Relaxed structures: P-6m2 TaN(10-10) on Cmcm LaRh(010)

2 cells of TaN(10-10) on 1 of LaRh(010), with [1-21-3] along [100]; the film is strained by −0.1% and −3.7% in the plane and +1.0% along its normal. The learned potential PET-MAD placed the film on the substrate, for up to three pairs of terminations. DFT then relaxed up to 6 Å on each side of the interface, with the rest of the substrate held and the rest of the film rigid, and the same atoms of each slab alone.

The interface (4 La, 10 N, 4 Rh and 10 Ta atoms), relaxed in r2SCAN+rVV10:
28
Lattice="3.966 0 0 0 4.0978 0 0 0 35.84" pbc="T T F"
La 1.978 1.028 7.04
Rh 3.954 3.072 7.614
Rh 3.966 1.025 9.619
La 1.978 3.076 10.143
La 3.964 1.014 12.646
Rh 1.981 2.986 13.265
La 0.001 3.165 15.652
Rh 1.983 1.124 15.982
N 1.985 1.083 18.056
N 0.002 3.134 18.087
Ta 0.003 1.084 18.776
Ta 1.985 3.132 18.774
N 2.976 0.059 20.478
N 0.995 2.106 20.478
Ta 0.994 0.058 21.342
Ta 2.977 2.107 21.343
N 1.986 1.081 23.045
N 0.003 3.13 23.045
Ta 0.002 1.082 23.908
Ta 1.985 3.131 23.908
N 2.973 0.059 25.599
N 0.99 2.108 25.599
Ta 0.991 0.061 26.463
Ta 2.974 2.11 26.463
N 1.98 1.086 28.146
N 3.963 3.135 28.146
Ta 3.965 1.09 29.026
Ta 1.982 3.139 29.026

The strained slab of P-6m2 TaN(10-10) alone (10 N and 10 Ta atoms), relaxed in r2SCAN+rVV10:
20
Lattice="3.966 0 0 0 4.0978 0 0 0 24" pbc="T T F"
N 1.986 1.058 6.538
N 0.003 3.107 6.538
Ta 0.003 1.059 7.16
Ta 1.986 3.108 7.16
N 2.977 0.034 8.92
N 0.994 2.083 8.92
Ta 0.994 0.034 9.774
Ta 2.977 2.083 9.774
N 1.985 1.059 11.484
N 0.002 3.108 11.484
Ta 0.001 1.059 12.347
Ta 1.984 3.108 12.347
N 2.972 0.037 14.038
N 0.989 2.085 14.038
Ta 0.99 0.038 14.901
Ta 2.973 2.087 14.901
N 1.979 1.064 16.585
N 3.962 3.112 16.585
Ta 3.964 1.067 17.465
Ta 1.981 3.116 17.465
